Relaxed structures from a DFT study of Te on W's site in free-standing monolayer 2H-WTe2

They can include metastable forms and reference structures, such as a clean host or a free molecule. Learned potentials proposed many of the starting structures, and made any amorphous part.

A slab (Te73W35, charge +2, net moment 2 μB), relaxed in r2SCAN+rVV10:
108
Lattice="21.2283 0 0 -10.6142 18.3843 0 0 0 20" pbc="T T F"
Te -0.098 2.414 8.066
Te -8.572 17.093 8.066
Te 7.095 2.045 8.224
Te 10.614 2.048 8.226
Te 14.136 2.036 8.243
Te 3.56 2.056 8.17
Te 5.318 5.122 8.223
Te 8.848 5.109 8.222
Te 12.375 5.106 8.234
Te 15.904 5.117 8.238
Te 1.794 5.208 8.19
Te -1.81 5.256 8.153
Te -3.552 8.205 8.222
Te 0.008 8.219 8.236
Te 3.551 8.203 8.215
Te 7.08 8.169 8.227
Te 10.609 8.165 8.234
Te 14.143 8.166 8.213
Te -5.285 11.206 8.221
Te -1.751 11.246 8.217
Te 5.306 11.225 8.243
Te 8.831 11.225 8.243
Te 12.383 11.215 8.239
Te 1.774 11.251 8.224
Te -6.968 14.189 8.153
Te -3.493 14.283 8.237
Te 0.016 14.295 8.223
Te 7.011 14.261 8.202
Te -5.207 17.335 8.189
Te 5.241 17.326 8.202
Te -1.735 17.359 8.215
Te 1.76 17.367 8.243
Te 17.669 2.036 8.259
Te 3.535 14.298 8.277
Te 10.598 14.285 8.258
Te 8.811 17.344 8.547
Te 0.749 0.433 9.896
W 10.605 0.014 10.038
W 5.299 3.06 10.007
W 8.852 3.072 10.029
W 12.371 3.062 10.038
W 15.904 3.069 10.037
W 1.808 3.176 9.98
W -1.851 3.286 10.003
W -0.02 6.149 10.012
W 7.086 6.129 10.029
W 10.604 6.123 10.033
W 14.14 6.146 10.031
W -3.538 6.169 10.025
W 3.549 6.169 10.02
W -1.781 9.222 10.028
W 1.794 9.219 10.031
W 5.314 9.179 10.038
W 8.837 9.183 10.038
W 12.392 9.172 10.031
W 15.902 9.182 10.029
W -7.039 12.236 10.025
W -3.519 12.231 10.028
W 3.533 12.229 10.047
W 10.609 12.24 10.037
W 0.007 12.261 10.036
W 7.059 12.262 10.05
W -8.695 15.139 10.003
W -5.3 15.294 10.012
W -1.732 15.329 10.031
W 1.743 15.329 10.047
W -6.959 18.363 9.98
W -3.498 18.373 10.02
W 8.721 15.155 10.08
W 5.332 15.336 10.068
W 3.535 18.367 10.05
W 6.87 18.359 10.08
Te 3.532 2.04 11.802
Te 7.074 2.045 11.814
Te 14.136 2.048 11.84
Te 10.605 2.052 11.844
Te 17.685 2.076 11.82
Te -0.099 2.329 11.849
Te 5.308 5.104 11.815
Te 8.843 5.106 11.839
Te 12.376 5.111 11.834
Te 15.909 5.126 11.824
Te 1.78 5.167 11.821
Te -3.55 8.2 11.833
Te 0.006 8.201 11.811
Te 3.544 8.185 11.845
Te 7.079 8.158 11.843
Te 10.613 8.163 11.835
Te 14.146 8.168 11.849
Te -5.288 11.211 11.834
Te -1.758 11.241 11.845
Te 5.301 11.211 11.847
Te 8.842 11.219 11.84
Te 12.394 11.215 11.823
Te -3.509 14.289 11.81
Te 3.519 14.288 11.831
Te 10.64 14.278 11.82
Te -8.648 17.136 11.848
Te -5.25 17.343 11.821
Te 8.68 17.268 11.799
Te -1.754 17.361 11.845
Te 1.745 17.37 11.847
Te -1.797 5.237 11.873
Te 1.764 11.239 11.853
Te -6.978 14.21 11.873
Te 7.003 14.235 11.934
Te 0.001 14.293 11.853
Te 5.215 17.332 11.934

A slab (Te73W35, charge +2, net moment 4 μB), relaxed in r2SCAN+rVV10:
108
Lattice="21.2283 0 0 -10.6142 18.3843 0 0 0 20" pbc="T T F"
Te -0.088 2.359 8.088
Te -1.791 5.218 8.119
Te -6.99 14.224 8.119
Te 7.006 14.256 8.128
Te -8.615 17.128 8.088
Te 5.235 17.324 8.127
Te 3.544 2.046 8.182
Te 7.082 2.048 8.2
Te 10.612 2.049 8.185
Te 14.144 2.041 8.218
Te 17.68 2.044 8.218
Te 5.315 5.109 8.199
Te 8.851 5.11 8.203
Te 12.383 5.108 8.195
Te 15.916 5.121 8.193
Te 1.785 5.177 8.193
Te -3.545 8.184 8.203
Te 0.01 8.2 8.205
Te 3.55 8.193 8.193
Te 7.081 8.166 8.185
Te 10.615 8.169 8.194
Te 14.147 8.168 8.193
Te -5.299 11.223 8.202
Te -1.759 11.241 8.196
Te 1.769 11.243 8.183
Te 5.304 11.219 8.189
Te 8.839 11.229 8.218
Te 12.393 11.223 8.193
Te -3.508 14.293 8.206
Te 0.006 14.295 8.182
Te 3.525 14.291 8.23
Te 10.611 14.289 8.217
Te -5.238 17.342 8.193
Te -1.744 17.363 8.193
Te 1.754 17.368 8.19
Te 8.728 17.295 8.339
W 7.113 -0.001 10
W 10.618 0.018 9.999
Te 0.712 0.411 10
W 5.298 3.059 10
W 8.853 3.059 9.999
W 12.36 3.068 9.999
W 15.924 3.092 9.999
W 1.808 3.155 10
W -1.863 3.284 9.999
W -3.522 6.13 9.999
W -0.031 6.142 9.999
W 7.075 6.137 9.999
W 10.624 6.134 9.999
W 14.152 6.131 9.999
W 3.557 6.16 9.999
W -1.766 9.203 9.999
W 1.783 9.217 9.999
W 5.324 9.187 9.999
W 8.838 9.17 9.999
W 12.385 9.19 9.999
W 15.911 9.187 9.999
W 3.535 12.217 9.999
W 10.64 12.245 9.999
W -7.066 12.269 9.999
W -3.527 12.252 9.999
W 0.013 12.264 9.999
W 7.04 12.276 9.999
W -8.702 15.129 9.999
W 8.719 15.149 9.999
W -5.311 15.287 10
W -1.739 15.32 9.999
W 1.734 15.337 9.999
W 5.337 15.338 9.999
W 3.538 18.344 9.999
W -6.977 18.372 10
W 6.865 18.36 9.999
Te 8.727 17.295 11.659
Te 3.544 2.047 11.818
Te 7.083 2.048 11.799
Te 10.612 2.049 11.814
Te 14.144 2.041 11.78
Te 17.68 2.044 11.781
Te 5.315 5.11 11.8
Te 8.851 5.11 11.795
Te 12.383 5.108 11.804
Te 15.916 5.121 11.806
Te 1.785 5.178 11.806
Te -3.545 8.184 11.796
Te 0.01 8.2 11.793
Te 3.55 8.193 11.806
Te 7.081 8.166 11.813
Te 10.615 8.169 11.804
Te 14.147 8.168 11.806
Te -5.299 11.222 11.796
Te -1.759 11.241 11.802
Te 1.769 11.243 11.816
Te 5.304 11.22 11.809
Te 8.839 11.229 11.78
Te 12.393 11.223 11.805
Te -3.508 14.293 11.793
Te 0.007 14.295 11.816
Te 3.525 14.291 11.768
Te 10.61 14.289 11.781
Te -5.238 17.342 11.807
Te -1.743 17.362 11.806
Te 1.755 17.368 11.808
Te -0.089 2.36 11.912
Te -1.791 5.218 11.879
Te -6.991 14.224 11.88
Te 7.006 14.256 11.87
Te -8.615 17.128 11.911
Te 5.235 17.323 11.87

A slab (Te73W35, charge +2), relaxed in r2SCAN+rVV10:
108
Lattice="21.2283 0 0 -10.6142 18.3843 0 0 0 20" pbc="T T F"
Te -0.077 2.37 8.115
Te -1.803 5.25 8.114
Te -6.972 14.2 8.119
Te 7.001 14.247 8.134
Te -8.604 17.133 8.12
Te 5.214 17.326 8.131
Te 3.542 2.046 8.173
Te 7.083 2.048 8.207
Te 14.142 2.037 8.191
Te 17.705 2.021 8.248
Te 10.609 2.051 8.193
Te 5.314 5.112 8.206
Te 8.845 5.108 8.186
Te 12.379 5.106 8.209
Te 15.913 5.114 8.211
Te 1.783 5.183 8.199
Te -3.552 8.201 8.203
Te 0.006 8.212 8.213
Te 3.546 8.193 8.178
Te 7.08 8.165 8.192
Te 10.61 8.17 8.208
Te 14.143 8.168 8.172
Te -5.291 11.212 8.204
Te -1.756 11.245 8.178
Te 1.765 11.245 8.187
Te 5.301 11.217 8.204
Te 8.836 11.232 8.191
Te 12.383 11.228 8.215
Te -3.502 14.288 8.216
Te 0.005 14.294 8.187
Te 3.524 14.293 8.218
Te -5.237 17.34 8.201
Te 8.71 17.289 8.239
Te -1.748 17.362 8.18
Te 1.748 17.37 8.207
Te 10.6 14.327 8.256
W 3.635 0.007 10
W 10.594 0.016 10.002
Te 0.584 0.341 9.999
W 12.382 3.048 10.001
W 1.821 3.148 9.999
W 5.29 3.057 10
W 8.852 3.08 10.001
W 15.897 3.057 9.998
W -1.824 3.319 9.998
W -0.045 6.148 9.999
W 7.091 6.128 10
W 10.598 6.121 10
W -3.52 6.151 9.998
W 3.555 6.176 10
W 14.148 6.156 10
W -1.778 9.232 10
W 1.798 9.216 9.999
W 5.309 9.17 9.999
W 8.83 9.202 10
W 12.403 9.176 10.001
W 15.888 9.176 10
W -3.51 12.23 10.001
W 3.525 12.235 10
W 10.594 12.241 10.003
W -7.047 12.263 10.002
W -0.003 12.258 10
W 7.07 12.26 10
W -8.655 15.147 10.003
W 8.662 15.217 10.007
W -5.315 15.276 10.002
W -1.734 15.336 10.001
W 1.741 15.322 10.001
W 5.324 15.332 10
W 6.893 18.279 9.993
W -3.491 18.376 10.001
W 3.538 18.379 10.001
Te 17.707 2.02 11.744
Te 3.541 2.047 11.826
Te 7.082 2.049 11.794
Te 14.144 2.039 11.81
Te 10.609 2.052 11.81
Te 5.314 5.113 11.794
Te 8.845 5.109 11.815
Te 12.379 5.106 11.792
Te 15.915 5.113 11.787
Te 1.782 5.182 11.798
Te -3.551 8.199 11.796
Te 0.007 8.211 11.786
Te 3.546 8.193 11.82
Te 7.08 8.165 11.807
Te 10.61 8.17 11.793
Te 14.144 8.167 11.828
Te -5.29 11.211 11.799
Te -1.756 11.244 11.823
Te 1.765 11.244 11.813
Te 5.301 11.216 11.795
Te 8.834 11.231 11.81
Te 12.384 11.227 11.789
Te -3.502 14.287 11.787
Te 0.005 14.293 11.815
Te 3.524 14.293 11.782
Te 10.602 14.325 11.754
Te -5.237 17.341 11.801
Te 8.715 17.286 11.759
Te -1.748 17.362 11.822
Te 1.749 17.37 11.796
Te -0.079 2.37 11.88
Te -1.804 5.249 11.882
Te -6.972 14.201 11.886
Te 6.996 14.24 11.869
Te -8.603 17.137 11.882
Te 5.223 17.327 11.868

A slab (Te73W35, charge +2, net moment 2 μB), relaxed in r2SCAN+rVV10:
108
Lattice="21.2283 0 0 -10.6142 18.3843 0 0 0 20" pbc="T T F"
Te -0.096 2.37 8.11
Te -1.807 5.253 8.136
Te -6.974 14.205 8.145
Te 7.005 14.254 8.147
Te -8.596 17.113 8.094
Te 5.216 17.325 8.13
Te 3.548 2.045 8.185
Te 7.088 2.044 8.21
Te 10.61 2.05 8.198
Te 14.136 2.04 8.203
Te 17.688 2.044 8.241
Te 5.315 5.111 8.209
Te 8.845 5.108 8.195
Te 12.376 5.108 8.209
Te 15.907 5.116 8.216
Te 1.786 5.185 8.196
Te -3.553 8.203 8.202
Te 0.007 8.21 8.217
Te 3.548 8.193 8.19
Te 7.079 8.163 8.198
Te 10.611 8.165 8.206
Te 14.144 8.167 8.186
Te -5.288 11.211 8.201
Te -1.755 11.242 8.191
Te 1.769 11.243 8.193
Te 5.303 11.217 8.203
Te 8.836 11.224 8.211
Te 12.39 11.214 8.212
Te -3.498 14.285 8.217
Te 0.009 14.291 8.192
Te 3.527 14.289 8.23
Te 10.62 14.278 8.222
Te -5.223 17.339 8.194
Te -1.742 17.357 8.187
Te 1.752 17.368 8.211
Te 8.741 17.302 8.385
W 10.599 0.014 10.007
Te 0.74 0.397 9.994
W 5.3 3.055 10.004
W 8.852 3.076 10.006
W 12.375 3.057 10.007
W 15.898 3.06 10.006
W 1.807 3.16 10.001
W -1.832 3.302 10.004
W -0.031 6.149 10.004
W 7.087 6.128 10.006
W 10.602 6.124 10.006
W 14.142 6.148 10.006
W -3.534 6.165 10.005
W 3.553 6.17 10.005
W -1.78 9.223 10.006
W 1.794 9.216 10.006
W 5.312 9.178 10.006
W 8.836 9.183 10.007
W 12.394 9.172 10.006
W 15.898 9.182 10.006
W -7.043 12.239 10.006
W -3.516 12.232 10.006
W 3.534 12.226 10.007
W 10.615 12.239 10.007
W 0.005 12.257 10.007
W 7.053 12.263 10.007
W -8.701 15.139 10.004
W 8.732 15.144 10.01
W -5.294 15.291 10.005
W -1.732 15.329 10.006
W 1.743 15.323 10.008
W 5.323 15.346 10.009
W 6.852 18.325 10.009
W -6.965 18.362 10.002
W -3.487 18.373 10.005
W 3.543 18.373 10.008
Te 8.731 17.294 11.65
Te 3.546 2.044 11.819
Te 7.086 2.045 11.801
Te 14.136 2.041 11.811
Te 17.689 2.047 11.772
Te 10.609 2.05 11.815
Te 5.314 5.109 11.801
Te 8.845 5.108 11.817
Te 12.376 5.108 11.804
Te 15.908 5.117 11.796
Te 1.784 5.182 11.811
Te -3.553 8.202 11.809
Te 0.007 8.208 11.794
Te 3.547 8.191 11.822
Te 7.079 8.162 11.814
Te 10.611 8.165 11.806
Te 14.145 8.167 11.826
Te -5.288 11.211 11.81
Te -1.755 11.242 11.821
Te 1.768 11.241 11.82
Te 5.303 11.216 11.811
Te 8.836 11.224 11.803
Te 12.391 11.214 11.8
Te -3.499 14.285 11.795
Te 0.008 14.291 11.822
Te 3.525 14.288 11.786
Te 10.624 14.277 11.791
Te -5.226 17.34 11.814
Te -1.744 17.357 11.825
Te 1.751 17.368 11.803
Te -0.096 2.363 11.888
Te -1.806 5.251 11.873
Te -6.975 14.206 11.864
Te 7.004 14.251 11.871
Te -8.602 17.117 11.906
Te 5.215 17.326 11.888

A slab (Te73W35, net moment 2 μB), relaxed in r2SCAN+rVV10:
108
Lattice="21.2283 0 0 -10.6142 18.3843 0 0 0 20" pbc="T T F"
Te -0.066 2.329 8.08
Te -1.792 5.223 8.137
Te -6.987 14.221 8.137
Te -8.629 17.162 8.08
Te 3.532 2.039 8.194
Te 7.08 2.045 8.207
Te 10.613 2.046 8.2
Te 14.15 2.036 8.202
Te 17.706 2.02 8.249
Te 5.311 5.109 8.205
Te 8.848 5.108 8.193
Te 12.384 5.106 8.205
Te 15.92 5.112 8.203
Te 1.782 5.171 8.204
Te -3.546 8.193 8.201
Te 0.005 8.204 8.206
Te 3.544 8.19 8.184
Te 7.078 8.168 8.201
Te 10.614 8.172 8.205
Te 14.148 8.168 8.191
Te -5.292 11.217 8.2
Te -1.762 11.239 8.187
Te 1.764 11.24 8.194
Te 5.296 11.22 8.196
Te 8.839 11.236 8.201
Te 12.387 11.232 8.204
Te -3.506 14.287 8.208
Te 0.003 14.292 8.193
Te 3.522 14.29 8.213
Te 7.012 14.252 8.156
Te -5.245 17.343 8.204
Te 5.234 17.331 8.156
Te 8.72 17.29 8.206
Te -1.749 17.358 8.184
Te 1.751 17.36 8.197
Te 10.602 14.324 8.25
W 10.604 0 10
Te 0.562 0.324 10
W 1.792 3.141 10
W 5.295 3.058 10
W 8.849 3.074 10
W 12.382 3.058 9.999
W 15.909 3.072 9.999
W -1.809 3.28 10
W 7.086 6.125 9.999
W 10.609 6.126 9.999
W 14.154 6.139 9.999
W -3.532 6.155 9.999
W -0.028 6.157 9.999
W 3.555 6.173 9.999
W -1.773 9.218 9.999
W 1.788 9.208 9.999
W 5.302 9.184 9.999
W 8.84 9.194 9.999
W 12.393 9.187 9.999
W 15.909 9.185 9.999
W -7.049 12.249 9.999
W -3.519 12.238 9.999
W 3.529 12.237 9.999
W 7.047 12.245 9.999
W 10.614 12.242 10
W -0.005 12.254 9.999
W -8.678 15.176 10
W 8.703 15.236 10.001
W -5.297 15.283 10
W -1.745 15.329 10
W 1.747 15.321 9.999
W 5.302 15.317 9.999
W 6.932 18.303 9.999
W -6.996 18.366 10
W -3.491 18.376 10
W 3.515 18.365 10
Te 17.706 2.02 11.749
Te 10.602 14.323 11.75
Te 3.532 2.039 11.806
Te 7.081 2.045 11.793
Te 10.613 2.046 11.799
Te 14.15 2.036 11.797
Te 5.311 5.109 11.794
Te 8.848 5.109 11.805
Te 12.384 5.106 11.794
Te 15.92 5.112 11.796
Te 1.782 5.171 11.795
Te -3.546 8.193 11.798
Te 0.006 8.204 11.792
Te 3.544 8.19 11.814
Te 7.078 8.168 11.798
Te 10.614 8.172 11.794
Te 14.148 8.168 11.808
Te -5.292 11.217 11.799
Te -1.762 11.239 11.812
Te 1.765 11.24 11.805
Te 5.296 11.22 11.803
Te 8.838 11.236 11.797
Te 12.387 11.231 11.795
Te -3.506 14.287 11.792
Te 0.003 14.292 11.806
Te 3.522 14.289 11.786
Te 7.011 14.251 11.843
Te -5.244 17.343 11.796
Te 5.235 17.331 11.843
Te 8.72 17.29 11.793
Te -1.749 17.358 11.815
Te 1.751 17.36 11.803
Te -0.066 2.33 11.92
Te -1.792 5.223 11.862
Te -6.987 14.221 11.863
Te -8.629 17.162 11.919

A slab (Te73W35), relaxed in r2SCAN+rVV10:
108
Lattice="21.2283 0 0 -10.6142 18.3843 0 0 0 20" pbc="T T F"
Te 0.003 2.456 7.792
Te -6.996 14.235 8.141
Te 6.999 14.237 8.14
Te -5.239 17.319 8.14
Te 5.238 17.318 8.137
Te 7.062 2.033 8.23
Te 10.615 2.045 8.181
Te 14.17 2.033 8.227
Te 5.31 5.106 8.168
Te 8.845 5.102 8.207
Te 12.387 5.102 8.209
Te 15.922 5.106 8.168
Te -1.784 5.189 8.225
Te 1.788 5.189 8.229
Te -3.536 8.194 8.201
Te 0.002 8.222 8.165
Te 3.541 8.195 8.199
Te 7.081 8.164 8.209
Te 10.616 8.173 8.196
Te 14.151 8.164 8.208
Te -5.297 11.218 8.188
Te -1.761 11.243 8.198
Te 1.764 11.243 8.199
Te 5.301 11.218 8.188
Te 8.847 11.244 8.206
Te 12.386 11.244 8.207
Te -3.514 14.289 8.224
Te 0.001 14.294 8.175
Te 3.517 14.289 8.223
Te -8.696 17.281 8.221
Te 8.697 17.281 8.218
Te -1.75 17.36 8.198
Te 1.751 17.361 8.2
Te 3.482 2.022 8.257
Te 17.751 2.021 8.26
Te 10.615 14.374 8.266
W 10.614 0.023 10
Te 0 0.704 10.001
W -1.612 3.118 10
W 1.62 3.114 10
W 5.281 3.108 10
W 8.867 3.053 10
W 12.366 3.05 10
W 15.948 3.107 9.999
W 7.056 6.108 9.999
W 10.615 6.137 9.999
W 14.177 6.11 9.999
W 0 6.236 10
W 3.606 6.162 9.999
W 17.629 6.158 9.999
W -5.305 9.199 10
W -1.745 9.204 9.999
W 1.751 9.202 9.999
W 5.308 9.199 9.999
W 8.852 9.194 9.999
W 12.38 9.193 10
W -7.043 12.248 10
W -3.537 12.227 10
W 3.541 12.227 9.999
W 7.048 12.249 9.999
W 0.001 12.276 9.999
W 10.616 12.267 9.999
W -8.649 15.242 10
W 8.651 15.241 10
W -5.314 15.316 10
W -1.725 15.319 10
W 1.728 15.318 9.999
W 5.316 15.318 9.999
W -6.891 18.332 10.001
W -3.535 18.332 10
W 3.539 18.334 10
W 6.891 18.325 9.999
Te 3.482 2.023 11.744
Te 17.751 2.02 11.739
Te 10.615 14.374 11.733
Te 7.062 2.033 11.77
Te 10.615 2.045 11.818
Te 14.17 2.033 11.772
Te 5.31 5.107 11.831
Te 8.845 5.102 11.792
Te 12.387 5.102 11.79
Te 15.922 5.106 11.831
Te -1.784 5.189 11.774
Te 1.788 5.19 11.77
Te -3.536 8.194 11.798
Te 0.002 8.222 11.834
Te 3.541 8.195 11.8
Te 7.081 8.164 11.79
Te 10.616 8.173 11.803
Te 14.151 8.164 11.791
Te -5.297 11.217 11.811
Te -1.761 11.243 11.801
Te 1.765 11.243 11.799
Te 5.301 11.218 11.81
Te 8.847 11.244 11.792
Te 12.386 11.243 11.792
Te -3.514 14.289 11.776
Te 0.002 14.294 11.824
Te 3.517 14.289 11.776
Te -8.695 17.281 11.78
Te 8.698 17.282 11.779
Te -1.749 17.36 11.801
Te 1.751 17.361 11.799
Te -6.996 14.235 11.858
Te 6.998 14.236 11.858
Te -5.238 17.319 11.86
Te 5.239 17.318 11.861
Te 0.003 2.458 12.208

A slab (Te73W35, net moment 2 μB), relaxed in r2SCAN+rVV10:
108
Lattice="21.2283 0 0 -10.6142 18.3843 0 0 0 20" pbc="T T F"
Te 0.002 2.515 7.749
Te -5.253 17.316 8.124
Te 5.254 17.316 8.124
Te 7.055 2.027 8.228
Te 10.615 2.041 8.18
Te 14.176 2.027 8.226
Te 5.305 5.099 8.167
Te 8.841 5.093 8.21
Te 12.39 5.093 8.212
Te 15.927 5.099 8.167
Te -1.788 5.231 8.217
Te 1.791 5.231 8.22
Te -3.541 8.208 8.203
Te 0.002 8.244 8.164
Te 3.544 8.209 8.2
Te 7.077 8.154 8.21
Te 10.616 8.156 8.189
Te 14.154 8.154 8.208
Te -5.301 11.222 8.18
Te 5.304 11.223 8.18
Te 8.841 11.217 8.208
Te 12.39 11.217 8.21
Te -1.764 11.255 8.198
Te 1.767 11.255 8.201
Te -7.012 14.243 8.157
Te 7.014 14.244 8.159
Te -3.522 14.292 8.224
Te 0.001 14.301 8.174
Te 3.524 14.292 8.222
Te 10.615 14.287 8.216
Te -1.757 17.362 8.203
Te 1.759 17.362 8.206
Te 3.452 2.019 8.284
Te 17.779 2.018 8.287
Te -8.747 17.255 8.259
Te 8.75 17.256 8.255
W 10.614 0.024 9.999
Te -0.003 0.848 10.001
W 8.863 3.042 9.999
W 12.369 3.039 9.999
W 5.282 3.103 9.999
W 15.946 3.102 10
W -1.579 3.179 10
W 1.584 3.175 10
W 7.048 6.099 9.999
W 10.614 6.129 9.999
W 14.185 6.101 9.999
W 3.609 6.175 9.999
W 17.625 6.171 10
W -0.001 6.262 9.999
W -5.311 9.21 9.999
W -1.746 9.219 9.999
W 1.751 9.216 9.999
W 5.311 9.21 9.999
W 8.857 9.169 9.999
W 12.376 9.167 9.999
W -7.04 12.238 9.999
W -3.548 12.228 9.999
W 3.552 12.231 9.999
W 7.044 12.236 9.999
W 10.615 12.244 9.999
W 0 12.287 9.999
W -8.738 15.174 9.999
W 8.742 15.177 10
W -5.314 15.336 9.999
W -1.729 15.318 9.999
W 1.732 15.316 9.999
W 5.313 15.336 9.999
W -6.912 18.285 9.999
W -3.559 18.329 9.999
W 3.562 18.331 10
W 6.915 18.279 10
Te 3.453 2.019 11.715
Te 17.779 2.018 11.713
Te -8.746 17.254 11.741
Te 8.75 17.255 11.744
Te 7.055 2.027 11.771
Te 10.615 2.041 11.819
Te 14.176 2.027 11.774
Te 5.305 5.099 11.832
Te 8.841 5.093 11.788
Te 12.39 5.093 11.786
Te 15.927 5.099 11.832
Te -1.788 5.232 11.783
Te 1.791 5.232 11.779
Te -3.541 8.209 11.796
Te 0.002 8.244 11.835
Te 3.545 8.209 11.798
Te 7.077 8.154 11.788
Te 10.616 8.156 11.81
Te 14.154 8.154 11.791
Te -5.301 11.222 11.818
Te 5.304 11.223 11.818
Te 8.841 11.217 11.79
Te 12.39 11.217 11.788
Te -1.764 11.255 11.8
Te 1.767 11.255 11.798
Te -7.012 14.243 11.842
Te 7.014 14.243 11.84
Te -3.522 14.292 11.774
Te 0.001 14.301 11.825
Te 3.524 14.291 11.777
Te 10.615 14.287 11.783
Te -1.757 17.362 11.795
Te 1.759 17.361 11.793
Te -5.253 17.316 11.875
Te 5.254 17.316 11.875
Te 0.002 2.516 12.251

A slab (Te73W35, net moment 4 μB), relaxed in r2SCAN+rVV10:
108
Lattice="21.2283 0 0 -10.6142 18.3843 0 0 0 20" pbc="T T F"
Te -0.096 2.36 8.07
Te -1.798 5.255 8.124
Te -6.962 14.2 8.123
Te 6.98 14.245 8.116
Te -8.619 17.121 8.07
Te 5.212 17.307 8.116
Te 3.525 2.035 8.222
Te 7.078 2.041 8.205
Te 10.609 2.047 8.198
Te 14.146 2.032 8.202
Te 5.306 5.11 8.205
Te 8.844 5.106 8.196
Te 12.382 5.103 8.209
Te 15.915 5.116 8.202
Te 1.778 5.192 8.195
Te -3.55 8.199 8.202
Te 0.005 8.216 8.208
Te 3.542 8.194 8.187
Te 7.077 8.164 8.198
Te 10.61 8.171 8.209
Te 14.145 8.166 8.189
Te -5.289 11.211 8.202
Te -1.759 11.241 8.187
Te 1.762 11.242 8.19
Te 5.299 11.218 8.206
Te 8.833 11.235 8.202
Te 12.389 11.225 8.202
Te -3.497 14.281 8.208
Te 0.003 14.29 8.19
Te 3.512 14.284 8.218
Te -5.229 17.328 8.194
Te -1.747 17.355 8.187
Te 1.75 17.364 8.207
Te 17.707 2.031 8.276
Te 10.612 14.319 8.276
Te 8.724 17.293 8.335
W 10.598 0.008 10
Te 0.727 0.42 9.999
W 5.307 3.064 10
W 8.845 3.069 10
W 12.378 3.05 10.001
W 15.888 3.082 10.001
W 1.748 3.182 10
W -1.794 3.334 10
W 7.08 6.125 10
W 10.605 6.123 10.001
W 14.152 6.141 10.001
W -3.535 6.161 10.001
W -0.03 6.172 10
W 3.551 6.175 10
W -1.775 9.223 10.001
W 1.787 9.218 10.001
W 5.306 9.175 10
W 8.831 9.194 10.001
W 12.394 9.186 10.001
W 15.904 9.182 10.001
W -7.046 12.243 10.001
W -3.514 12.235 10.001
W 3.522 12.231 10.001
W 10.613 12.218 10
W -0.001 12.256 10.001
W 7.052 12.271 10.001
W -8.624 15.163 10
W 8.637 15.168 10.001
W -5.285 15.272 10
W -1.738 15.323 10
W 1.738 15.319 10.001
W 5.302 15.318 10.001
W -6.984 18.307 10
W 6.841 18.28 10.001
W -3.492 18.372 10
W 3.539 18.357 10.001
Te 17.707 2.031 11.725
Te 10.613 14.319 11.725
Te 8.724 17.293 11.666
Te 3.525 2.035 11.778
Te 7.078 2.04 11.796
Te 10.609 2.047 11.803
Te 14.146 2.032 11.8
Te 5.306 5.11 11.796
Te 8.843 5.106 11.804
Te 12.382 5.103 11.792
Te 15.915 5.116 11.799
Te 1.778 5.192 11.806
Te -3.55 8.199 11.799
Te 0.005 8.216 11.793
Te 3.542 8.194 11.814
Te 7.077 8.164 11.803
Te 10.61 8.171 11.792
Te 14.145 8.166 11.812
Te -5.289 11.211 11.799
Te -1.759 11.241 11.814
Te 1.762 11.242 11.811
Te 5.299 11.218 11.795
Te 8.833 11.235 11.799
Te 12.389 11.225 11.799
Te -3.497 14.281 11.793
Te 0.003 14.29 11.811
Te 3.512 14.284 11.783
Te -5.229 17.328 11.806
Te -1.748 17.355 11.814
Te 1.75 17.364 11.795
Te -0.096 2.359 11.93
Te -1.797 5.255 11.877
Te -6.962 14.2 11.877
Te 6.98 14.245 11.885
Te -8.62 17.122 11.93
Te 5.212 17.307 11.885
